Relaxed surfaces of NaZn3GaS5 (P212121)

Miller indices refer to the conventional cell with roughly a = 9.2 Å, b = 9.3 Å, c = 9.2 Å. A slab's termination, or an adsorbate's site, needn't be the most stable one. Unless it was free, the lattice is the bulk crystal's, which may come from another functional.

A (101) slab (8 Ga, 8 Na, 40 S and 24 Zn atoms), relaxed in r2SCAN+rVV10:
80
Lattice="9.3096 0 0 0 12.9833 0 0 0 27.5806" pbc="T T F"
S 6.725 12.497 7.561
S 0.371 10.13 7.741
S 7.609 3.225 7.847
Ga 8.115 1.067 8.033
S 8.754 6.551 7.959
Ga 0.918 8.103 8.407
S 6.172 8.895 8.703
Zn 9.226 4.47 8.817
Zn 7.535 10.709 8.772
Zn 1.534 11.754 8.797
Na 3.648 4.941 8.86
S 0.798 0.886 8.96
S 4.19 2.249 9.228
S 2.752 7.613 9.523
Zn 6.165 3.196 9.76
Zn 7.262 7.237 9.811
Na 5.537 0.009 10.074
Zn 4.419 9.276 10.09
S 3.323 11.312 10.059
S 5.941 5.441 10.397
S 1.333 4.299 10.526
S 8.113 11.371 10.981
Zn 9.024 0.489 11.148
Zn 2.995 2.633 11.086
Na 1.018 9.789 11.126
Zn 1.661 6.446 11.284
S 7.372 2.103 11.535
S 8.906 7.52 11.617
Na 8.34 4.621 12.085
S 1.738 0.958 12.235
S 5.292 8.931 12.221
Zn 3.093 12.067 12.236
Zn 5.078 5.366 12.517
Zn 6.623 10.807 12.633
S 4.147 3.282 13.011
S 3.074 6.507 13.119
Ga 5.816 1.758 13.17
S 5.153 12.55 13.196
S 2.099 10.341 13.492
Ga 3.646 8.671 13.746
Ga 8.3 7.582 13.834
S 6.754 5.912 14.089
Ga 1.162 1.512 14.411
S 0.498 3.703 14.384
S 7.729 9.747 14.462
S 8.802 12.971 14.569
Zn 1.968 5.446 14.948
Zn 0.423 10.888 15.063
S 6.393 2.312 15.345
Zn 7.748 4.186 15.344
S 0.637 7.322 15.359
Na 3.685 11.632 15.495
S 2.717 1.167 16.045
S 4.251 8.734 15.963
Zn 6.316 9.808 16.297
Zn 4.369 2.781 16.433
Zn 7.65 0.637 16.495
Na 5.673 6.465 16.454
S 3.459 4.883 16.6
S 5.988 11.955 17.055
S 1.287 10.812 17.184
Na 0.882 3.261 17.506
S 7.977 4.942 17.522
Zn 9.074 6.977 17.491
Zn 1.51 0.074 17.82
Zn 2.607 9.017 17.77
S 7.407 8.641 18.057
S 8.845 1.021 18.353
S 5.453 2.384 18.62
Na 8.302 11.312 18.72
Zn 6.189 4.499 18.784
Zn 2.88 5.544 18.809
Zn 4.571 11.783 18.763
S 1.518 7.358 18.877
Ga 5.573 8.15 19.174
Ga 3.461 2.203 19.548
S 4.1 9.703 19.622
S 2.954 0.045 19.733
S 5.026 6.123 19.839
S 2.07 3.757 20.019

A (021) slab (12 Ga, 12 Na, 60 S and 36 Zn atoms), relaxed in r2SCAN+rVV10:
120
Lattice="9.1463 0 0 0 20.6475 0 0 0 27.8026" pbc="T T F"
S 4.144 0.161 7.34
S 0.416 19.348 7.298
S 6.001 3.865 7.627
S 0.372 15.576 7.591
Zn 5.665 1.679 7.819
Zn 1.492 17.529 7.939
S 1.897 9.233 8.567
Zn 0.962 13.727 8.715
Zn 7.692 16.101 8.806
S 8.59 12.101 8.864
S 6.044 14.599 8.858
Na 5.59 19.127 8.936
Zn 3.173 0.871 9.159
Na 8.284 3.505 9.197
S 3.346 17.348 9.313
Ga 8.861 19.824 9.324
S 2.872 5.423 9.437
S 7.331 0.86 9.482
Ga 4.853 4.294 9.489
S 7.435 9.046 9.711
Ga 0.32 10.188 9.799
Na 3.656 10.866 9.935
Zn 2.711 7.671 9.97
S 2.822 13.639 9.997
Ga 4.322 15.395 10.097
S 7.903 17.863 10.233
Zn 7.243 13.238 10.426
Zn 7.852 7.012 10.488
S 1.62 20.512 10.52
S 4.058 2.42 10.601
Na 1.031 16.18 10.751
S 6.482 5.282 10.916
Zn 2.998 18.759 11.18
Zn 5.808 0.992 11.252
Zn 2.007 4.853 11.509
S 0.689 6.915 11.591
S 4.195 8.391 11.6
Zn 6.214 9.542 11.597
S 5.753 11.857 11.612
S 0.417 3.2 11.681
S 1.19 10.786 11.9
Zn 1.612 13.061 11.934
S 4.995 19.584 11.939
S 8.743 14.232 11.956
Zn 6.409 17.788 12.043
S 5.18 15.796 12.142
Zn 1.119 1.157 12.443
Zn 7.603 4.045 12.542
S 1.945 17.529 12.89
Zn 2.805 9.513 13.012
S 8.59 20.358 13.14
S 6.312 2.222 13.19
Na 5.554 6.637 13.239
S 3.426 4.884 13.404
Na 8.216 11.64 13.397
S 7.3 9.005 13.642
Ga 8.931 7.39 13.66
Ga 4.892 12.423 13.657
S 2.955 13.698 13.737
Zn 3.513 15.999 13.764
Zn 8.087 14.972 14.039
Ga 4.358 2.933 14.143
S 7.528 17.273 14.065
Ga 0.319 18.548 14.145
S 2.727 1.319 14.16
S 7.999 5.44 14.398
Na 3.642 19.331 14.405
Na 0.98 3.687 14.563
S 1.739 8.102 14.613
S 4.017 10.613 14.663
Zn 7.378 0.81 14.791
S 6.518 13.442 14.912
Zn 3.03 6.279 15.261
Zn 5.692 9.167 15.359
S 0.607 15.176 15.66
Zn 1.836 13.184 15.76
S 4.169 16.739 15.846
S 0.422 11.388 15.863
Zn 6.185 17.91 15.869
S 5.763 20.186 15.902
S 4.99 7.124 16.122
Zn 1.641 0.782 16.206
S 8.768 1.933 16.202
S 5.262 3.409 16.212
S 1.179 19.114 16.191
Zn 6.58 5.471 16.293
Zn 1.235 9.331 16.551
Zn 7.571 12.212 16.622
S 1.909 5.041 16.887
Na 5.604 14.791 17.051
S 8.631 7.904 17.202
Zn 3.279 3.312 17.315
S 6.194 10.459 17.282
Zn 2.67 17.734 17.376
S 3.33 13.108 17.57
Ga 8.895 15.577 17.705
Zn 7.284 2.653 17.832
S 7.395 17.332 17.805
Na 8.229 20.105 17.868
Ga 4.893 0.136 18.004
S 2.862 1.278 18.091
Ga 0.28 6.03 18.313
S 2.758 9.464 18.321
S 7.445 4.901 18.365
Ga 4.288 11.148 18.479
S 7.919 13.623 18.489
Na 3.711 6.819 18.605
Zn 7.746 9.453 18.644
Na 1.017 11.844 18.867
S 1.471 16.372 18.944
S 4.017 18.87 18.939
Zn 3.119 14.87 18.997
Zn 5.535 17.244 19.088
S 6.47 1.091 19.236
Zn 6.066 13.442 19.864
Zn 1.092 8.645 19.983
S 1.428 6.458 20.175
S 4.946 15.395 20.211
S 8.717 10.163 20.463
S 4.989 11.623 20.505

A (110) slab (8 Ga, 8 Na, 40 S and 24 Zn atoms), relaxed in r2SCAN+rVV10 with the first 28 atoms held:
80
Lattice="9.2148 0 0 0 13.0508 0 0 0 27.744" pbc="T T F"
S 7.321 2.051 11.636
S 8.778 7.452 11.704
S 1.658 0.883 12.249
Zn 2.975 12.02 12.22
Na 8.187 4.595 12.286
S 5.191 8.908 12.26
Zn 4.955 5.309 12.773
Ga 6.441 10.719 12.777
S 4.023 3.201 13.064
S 2.949 6.493 13.181
S 5.045 12.474 13.235
Zn 5.766 1.654 13.278
S 1.894 10.356 13.384
Zn 3.448 8.721 13.81
Zn 8.056 7.534 13.934
S 6.501 5.9 14.36
Zn 1.159 1.551 14.466
S 0.437 3.782 14.509
S 7.557 9.763 14.563
S 8.631 0.004 14.68
Ga 1.834 5.537 14.967
Zn 0.348 10.947 14.971
S 6.266 2.322 15.495
Zn 7.582 4.235 15.524
S 0.584 7.348 15.484
Na 3.58 11.661 15.458
S 4.17 8.804 16.04
S 2.713 1.154 16.108
S 6.345 12.332 7.715
S 7.424 3.084 7.909
S 0.313 10.117 7.891
Zn 7.8 0.857 8.001
S 8.59 6.401 8.151
Zn 0.91 8.006 8.457
S 6.162 8.709 8.828
Zn 7.34 10.68 8.83
Ga 1.483 11.729 8.827
S 0.693 0.705 8.936
Zn 9.035 4.259 8.876
Na 3.677 4.945 8.88
S 4.086 2.225 9.399
S 2.755 7.49 9.584
Zn 6.181 3.093 9.878
Ga 7.268 7.078 9.938
S 3.29 11.251 10.011
Zn 4.324 9.108 10.133
Na 5.51 13.035 10.233
S 1.275 4.203 10.606
S 5.871 5.382 10.595
Na 0.929 9.647 11.042
Zn 8.849 0.429 11.132
S 7.931 11.318 11.13
Ga 2.872 2.589 11.217
Zn 1.623 6.396 11.289
Ga 7.479 0.616 16.527
Zn 6.231 9.86 16.456
Zn 4.242 2.776 16.612
S 3.324 4.938 16.614
Na 5.537 6.609 16.702
S 1.264 10.874 17.149
S 5.882 12.053 17.138
Na 0.903 3.221 17.511
Zn 8.931 7.148 17.611
S 7.897 5.005 17.733
Ga 2.66 9.178 17.806
Zn 1.573 0.112 17.867
S 7.363 8.765 18.16
S 8.693 0.98 18.345
S 5.3 2.5 18.808
Ga 6.09 4.527 18.917
Zn 2.732 5.576 18.914
S 1.554 7.547 18.916
Na 8.285 11.31 18.864
Zn 4.428 11.997 18.868
Zn 5.518 8.25 19.287
S 3.983 9.855 19.593
Zn 3.192 2.348 19.743
S 2.817 0.121 19.835
S 4.921 6.139 19.853
S 1.737 3.924 20.029

A (120) slab (12 Ga, 12 Na, 60 S and 36 Zn atoms), relaxed in r2SCAN+rVV10:
120
Lattice="9.2148 0 0 0 20.5253 0 0 0 26.9931" pbc="T T F"
S 4.138 11.973 7.42
S 8.728 16.473 7.454
Na 5.812 9.727 7.554
Na 3.426 14.947 7.668
S 7.827 7.828 7.787
S 4.965 5.255 7.993
S 2.84 2.618 8.093
Zn 5.056 2.961 8.279
Zn 0.911 17.98 8.274
S 0.481 20.208 8.564
Zn 5.846 12.731 8.661
S 6.781 1.789 8.926
S 6.195 18.539 8.906
Ga 6.398 6.657 9.01
S 1.313 13.715 8.996
Ga 7.406 16.617 9.225
S 2.792 17.189 9.245
Zn 8.54 9.289 9.342
Ga 2.774 12.078 9.253
Zn 3.166 4.543 9.444
S 5.787 14.879 9.409
S 1.72 6.275 9.475
Zn 2.868 8.175 9.512
S 7.378 11.294 9.54
Ga 1.927 1.143 9.57
S 1.594 10.023 9.555
Zn 7.608 20.164 9.581
Zn 8.128 3.288 9.774
S 5.034 8.276 10.092
Zn 4.374 18.491 10.314
Zn 1.656 15.509 10.397
S 7.542 5.341 10.582
Na 8.313 13.616 10.705
S 0.799 2.731 10.804
S 3.427 0.071 10.921
Zn 5.702 10.433 10.852
S 8.789 16.439 11.122
S 4.01 11.968 11.165
Zn 0.364 6.301 11.292
Na 1.094 18.764 11.265
Zn 4.957 14.125 11.493
S 4.152 3.951 11.618
Na 5.677 1.523 11.652
S 8.731 8.442 11.7
Zn 1.296 10.064 11.931
S 7.97 20.265 11.939
Na 3.646 6.768 12.059
S 2.974 15.073 12.305
S 5.213 17.602 12.277
Zn 6.22 4.737 12.394
Zn 8.914 1.75 12.627
S 0.495 12.094 12.669
S 6.304 10.397 13.12
S 6.558 14.12 13.134
Zn 3.04 0.018 13.233
S 1.279 5.552 13.316
Zn 8.103 15.832 13.272
Ga 6.492 19.145 13.297
Ga 2.758 3.795 13.425
S 2.767 9.061 13.373
S 7.374 3.166 13.621
Ga 7.366 8.432 13.568
S 5.886 6.675 13.677
Ga 1.885 13.607 13.696
Zn 3.495 16.921 13.721
Zn 7.648 12.209 13.76
S 1.696 1.83 13.873
S 1.95 18.632 13.859
S 5.103 0.133 14.325
Zn 4.306 10.477 14.366
Zn 1.613 7.49 14.599
S 0.606 15.151 14.716
S 7.581 17.679 14.688
Na 8.253 5.459 14.934
Zn 5.903 2.164 15.062
S 3.363 12.488 15.054
S 4.124 3.785 15.293
Na 1.069 10.704 15.341
S 8.759 8.276 15.375
Zn 0.35 18.627 15.5
Zn 4.972 5.926 15.701
Na 5.701 13.989 15.728
S 8.617 0.259 15.828
S 4.182 16.313 15.871
Zn 1.095 1.794 16.141
S 8.035 12.156 16.072
S 5.406 9.496 16.189
Na 3.705 19.137 16.288
S 2.934 6.886 16.412
Zn 6.264 17.243 16.596
Zn 8.981 14.261 16.68
S 0.426 3.951 16.901
Zn 3.521 8.939 17.219
S 6.201 2.204 17.438
Ga 6.535 11.084 17.423
Zn 3 12.588 17.412
S 2.771 0.933 17.453
Zn 7.476 4.052 17.481
S 6.328 5.952 17.518
Zn 7.773 7.684 17.549
S 1.18 17.873 17.584
Ga 7.381 0.149 17.74
Zn 3.933 2.938 17.651
S 7.4 15.563 17.748
Ga 2.798 16.136 17.768
Ga 1.791 5.57 17.983
S 5.921 19.037 17.997
S 2.174 10.439 18.067
S 1.587 14.213 18.087
Zn 1.239 20.021 18.332
S 5.089 12.544 18.429
Zn 0.448 9.266 18.714
Zn 5.518 14.773 18.719
S 7.447 9.609 18.901
S 0.358 6.972 19
S 3.219 4.399 19.206
Na 8.033 17.805 19.325
Na 1.204 2.5 19.439
S 4.121 16.279 19.54
S 8.745 0.254 19.573

A (011) slab (8 Ga, 8 Na, 40 S and 24 Zn atoms), relaxed in r2SCAN+rVV10:
80
Lattice="9.1463 0 0 0 13.0989 0 0 0 27.7741" pbc="T T F"
S 6.408 12.625 7.633
S 0.356 10.263 7.774
S 7.476 3.32 7.907
Zn 7.896 1.041 8.015
S 8.553 6.657 8.05
Zn 0.964 8.246 8.461
Zn 7.407 10.905 8.662
Ga 8.972 4.635 8.827
S 6.082 8.989 8.822
Zn 1.498 11.86 8.804
Na 3.696 5.031 8.852
S 0.776 0.886 9.033
S 4.137 2.329 9.258
S 2.825 7.666 9.596
Zn 6.124 3.194 9.858
Zn 7.194 7.346 9.994
Na 5.434 0.05 10.146
S 3.283 11.356 10.136
Ga 4.353 9.319 10.212
S 1.285 4.39 10.465
S 5.853 5.479 10.599
S 7.985 11.571 11.046
Ga 8.905 0.553 11.088
Zn 2.944 2.603 11.118
Na 0.941 9.858 11.117
Zn 1.655 6.565 11.304
S 7.35 2.151 11.599
S 8.774 7.591 11.702
S 1.691 0.969 12.292
Na 8.264 4.714 12.268
S 5.221 9.044 12.279
Zn 3.006 12.163 12.329
Ga 4.93 5.358 12.688
Zn 6.502 10.972 12.738
S 4.04 3.315 13.053
Zn 5.74 1.731 13.247
S 2.995 6.54 13.196
S 5.033 12.653 13.27
S 1.948 10.456 13.547
Zn 8.119 7.658 13.914
Zn 3.546 8.749 13.861
S 6.521 5.952 14.227
Zn 1.167 1.577 14.527
S 0.46 3.754 14.504
S 7.568 9.868 14.578
S 8.613 13.093 14.721
Zn 1.929 5.436 15.036
Ga 0.357 11.049 15.086
Zn 7.579 4.244 15.445
S 6.264 2.339 15.482
S 0.648 7.363 15.495
Na 3.691 11.693 15.506
S 4.201 8.816 16.072
S 2.777 1.157 16.175
Zn 6.229 9.842 16.47
Zn 7.517 0.705 16.657
Ga 4.331 2.755 16.686
S 3.412 4.836 16.728
Na 5.514 6.549 16.658
S 1.28 10.928 17.175
S 5.858 12.017 17.309
Na 0.861 3.259 17.628
S 7.856 5.051 17.638
Ga 8.926 7.088 17.563
Zn 2.621 9.061 17.781
Zn 1.551 0.115 17.916
S 7.398 8.741 18.178
S 8.71 0.979 18.516
S 5.349 2.423 18.741
Na 8.269 11.376 18.922
Ga 4.399 11.772 18.947
Zn 6.071 4.547 18.97
S 1.509 7.418 18.952
Zn 2.834 5.502 19.113
Zn 5.538 8.161 19.313
S 3.98 9.75 19.724
Zn 3.323 2.267 19.759
S 2.903 13.088 19.867
S 4.929 6.144 20
S 1.835 3.782 20.142

A (001) slab (8 Ga, 8 Na, 40 S and 24 Zn atoms), relaxed in r2SCAN+rVV10:
80
Lattice="9.1463 0 0 0 9.3096 0 0 0 34.4175" pbc="T T F"
S 4.934 9.028 7.305
S 7.974 1.865 8.431
Zn 3.857 7.666 8.594
Na 5.578 3.228 8.655
Zn 6.572 0.061 8.773
S 1.873 8.822 9.225
S 7.659 7.408 9.531
S 4.252 5.718 9.732
Zn 2.854 1.356 10.035
Ga 8.453 2.46 10.459
S 4.988 1.241 10.638
Ga 0.281 8.152 10.68
Zn 6.296 6.104 10.806
S 1.568 3.039 10.863
Zn 2.777 5.061 11.389
S 7.255 4.06 11.557
Na 3.697 8.242 11.64
S 8.659 0.603 12.029
S 1.25 6.659 12.157
Zn 5.469 2.757 12.257
S 5.842 7.193 12.937
Zn 1.277 1.968 12.977
S 3.853 4.086 13.214
Na 8.237 5.649 13.599
Zn 7.211 8.924 13.732
S 2.743 0.39 13.86
Zn 1.613 7.674 14.23
S 6.156 1.636 14.259
Ga 4.875 5.726 14.407
S 0.392 3.397 14.519
S 8.734 8.081 15.25
Ga 4.264 1.059 15.431
Zn 7.511 3.017 15.542
S 2.951 6.325 15.568
Zn 1.844 4.288 16.047
S 6.421 5.051 15.956
Na 0.935 1.011 16.182
S 5.161 8.702 16.655
S 3.353 2.65 16.794
Zn 8.035 6.54 16.813
S 7.926 2.005 17.624
Zn 3.462 7.425 17.605
S 0.587 5.262 17.763
Na 5.508 3.644 18.235
Zn 6.417 0.367 18.37
S 1.848 8.913 18.462
S 7.524 7.639 18.85
Zn 2.938 1.638 18.876
Ga 8.837 3.596 18.986
S 4.161 5.883 19.168
S 4.965 1.258 19.898
Ga 0.301 8.238 20.01
S 1.583 3.019 20.158
Zn 6.186 6.29 20.188
S 7.316 4.265 20.557
Zn 2.638 5.04 20.686
Na 3.664 8.316 20.819
S 8.426 0.569 21.203
Zn 5.85 2.686 21.441
S 1.269 6.772 21.48
Zn 0.896 1.898 22.16
S 5.823 7.306 22.261
S 4.086 4.052 22.389
Na 8.27 5.722 22.777
S 2.682 0.595 22.861
Zn 7.35 8.903 23.029
S 6.141 1.616 23.554
Zn 1.723 7.86 23.611
Ga 4.854 5.812 23.738
S 0.415 3.414 23.78
Ga 3.879 2.195 23.958
Zn 7.427 3.299 24.382
S 8.825 8.246 24.685
S 3.086 6.557 24.887
S 6.447 5.143 25.193
Zn 1.999 4.594 25.644
Na 1.005 1.427 25.763
Zn 8.43 6.298 25.824
S 3.4 2.79 25.987
S 0.361 4.937 27.112

A (210) slab (12 Ga, 12 Na, 60 S and 36 Zn atoms), relaxed in r2SCAN+rVV10:
120
Lattice="9.2148 0 0 0 20.7444 0 0 0 27.6868" pbc="T T F"
S 0.475 19.266 7.266
S 6.047 3.851 7.449
S 4.067 0.221 7.503
S 0.387 15.616 7.669
Zn 5.739 1.739 7.858
Ga 1.498 17.545 8.007
S 1.976 9.225 8.434
S 8.626 12.091 8.846
Zn 0.961 13.681 8.764
S 6.145 14.565 8.872
Zn 7.751 16.082 8.935
Na 5.723 19.219 8.909
Na 8.22 3.558 9.118
S 3.357 17.404 9.248
Zn 4.929 4.326 9.346
Zn 8.932 19.912 9.316
S 7.369 0.824 9.398
Ga 3.224 0.879 9.367
S 2.858 5.369 9.478
S 7.443 8.938 9.624
Zn 0.3 10.015 9.679
Na 3.66 10.861 9.75
Zn 2.608 7.657 9.851
S 2.814 13.62 9.989
Zn 4.332 15.353 10.072
Ga 7.282 13.15 10.327
S 7.967 17.859 10.294
Zn 7.924 6.95 10.448
S 1.646 20.572 10.564
S 4.154 2.366 10.66
S 6.574 5.225 10.865
Na 1.167 16.08 10.852
Zn 6.001 0.955 11.237
Zn 3.028 18.78 11.173
S 5.79 11.856 11.448
Ga 1.974 4.973 11.512
S 0.723 6.927 11.545
Zn 6.284 9.523 11.481
S 0.46 3.244 11.636
S 4.149 8.458 11.552
S 1.22 10.744 11.924
Zn 1.649 12.986 11.902
S 8.757 14.17 11.86
S 5.109 19.569 11.866
Ga 6.457 17.737 12.043
S 5.203 15.854 12.143
Zn 1.133 1.19 12.491
Zn 7.651 4.054 12.518
S 1.979 17.623 12.849
Ga 2.831 9.554 13.009
S 6.377 2.211 13.144
Na 5.623 6.643 13.069
S 8.638 20.468 13.092
S 3.422 4.95 13.302
Na 8.228 11.601 13.342
S 7.299 9.046 13.535
Zn 4.963 12.477 13.547
Zn 8.945 7.444 13.643
S 2.972 13.789 13.671
Zn 3.487 16.119 13.732
Zn 4.338 2.928 14.044
Zn 8.094 14.997 13.955
S 7.58 17.327 14.016
Zn 0.355 18.64 14.14
S 2.692 1.326 14.152
Na 3.621 19.516 14.345
S 8.029 5.422 14.385
S 1.77 8.161 14.543
Na 1.015 3.729 14.618
S 4.031 10.649 14.595
Ga 7.439 0.818 14.678
S 6.587 13.494 14.837
Zn 3.044 6.318 15.169
Zn 5.74 9.182 15.196
S 0.596 15.263 15.544
Ga 1.85 13.38 15.644
S 0.501 11.548 15.821
S 4.15 16.947 15.827
Zn 6.257 18.131 15.785
S 5.827 20.373 15.763
S 8.756 1.914 16.135
S 5.33 3.445 16.142
S 5.067 7.128 16.05
Zn 1.677 0.85 16.206
Ga 6.581 5.399 16.175
S 1.183 19.26 16.239
Zn 1.394 9.417 16.45
Zn 7.635 12.337 16.514
S 1.967 5.147 16.822
Na 5.774 15.037 16.835
S 8.762 8.006 17.027
S 6.253 10.545 17.123
Zn 3.317 3.422 17.239
S 3.359 13.258 17.392
Ga 2.674 17.966 17.36
Zn 8.939 15.764 17.615
S 7.421 17.497 17.698
Zn 7.215 2.716 17.836
Na 8.268 20.255 17.937
Zn 4.907 0.357 18.008
S 2.836 1.434 18.063
S 7.465 5.003 18.209
Zn 0.322 6.046 18.34
S 2.762 9.548 18.289
Ga 7.832 9.493 18.32
Zn 4.325 11.204 18.371
S 7.964 13.713 18.439
Na 3.612 6.814 18.569
Na 1.115 11.897 18.778
Zn 3.144 15.034 18.751
S 1.538 16.552 18.815
S 4.019 19.026 18.84
Zn 5.568 17.435 18.923
S 6.583 1.147 19.253
Ga 6.106 13.572 19.679
Zn 1.131 8.633 19.829
S 4.994 15.501 20.017
S 1.439 6.521 20.238
S 8.674 10.151 20.184
S 5.082 11.85 20.421

A (100) slab (8 Ga, 8 Na, 40 S and 24 Zn atoms), relaxed in r2SCAN+rVV10:
80
Lattice="9.2148 0 0 0 9.3096 0 0 0 34.2922" pbc="T T F"
S 0.555 5.121 7.268
S 7.481 8.09 8.217
Zn 0.198 7.012 8.508
Ga 1.548 3.869 8.668
Na 5.925 5.929 8.71
S 0.445 1.98 9.195
S 2.086 7.911 9.416
S 3.483 4.279 9.764
Zn 7.809 2.882 10.114
Zn 6.927 8.502 10.304
S 7.944 5.034 10.639
Zn 1.283 0.316 10.66
Zn 3.069 6.422 10.794
S 6.203 1.513 10.894
S 5.23 7.262 11.405
Zn 4.249 2.802 11.464
Na 1.062 3.691 11.781
S 8.663 8.795 11.983
S 2.695 1.298 12.199
Ga 6.463 5.568 12.26
S 2.018 5.97 12.85
Ga 7.317 1.114 12.903
S 5.202 3.963 13.212
Na 3.631 8.301 13.432
Zn 0.363 7.343 13.629
S 8.761 2.632 13.818
Zn 1.629 1.588 14.21
S 7.588 6.241 14.193
Zn 3.454 5.013 14.371
S 5.838 0.38 14.459
S 1.223 8.848 15.246
Zn 8.066 4.254 15.368
S 2.929 2.993 15.525
Zn 6.263 7.631 15.498
S 4.181 6.621 15.916
Zn 4.94 1.865 16.048
Na 8.194 0.987 16.212
S 0.606 5.204 16.577
S 6.499 3.373 16.789
Ga 2.774 8.195 16.8
Ga 1.833 3.541 17.492
S 7.323 8.028 17.503
S 4.002 0.549 17.715
Na 5.629 5.641 18.081
Zn 8.882 6.519 18.244
S 0.426 1.967 18.376
Zn 7.56 2.977 18.795
S 1.679 7.648 18.767
Zn 5.756 8.909 18.924
S 3.385 4.193 19.046
S 7.984 5.035 19.834
Zn 1.153 0.358 19.921
S 6.234 1.586 20.099
Zn 2.979 6.243 20.082
S 5.061 7.286 20.474
Zn 4.244 2.689 20.664
Na 0.977 3.647 20.86
S 8.621 8.618 21.08
S 2.589 1.315 21.443
Ga 6.505 5.768 21.389
Ga 7.359 0.913 22.032
S 1.913 5.953 22.093
S 5.159 4.14 22.309
Na 3.545 8.346 22.511
Zn 0.358 7.456 22.828
S 8.593 2.607 22.887
S 7.619 6.167 23.398
Zn 1.539 1.767 23.498
Zn 3.324 4.97 23.632
S 5.878 0.379 23.653
Zn 6.895 3.848 23.989
Zn 6.013 7.537 24.178
S 1.124 8.934 24.529
S 2.522 3.257 24.876
S 4.162 6.635 25.098
Na 7.897 1.274 25.582
Ga 3.059 8.524 25.624
Zn 4.41 2.358 25.785
S 6.341 3.435 26.075
S 4.052 0.466 27.024
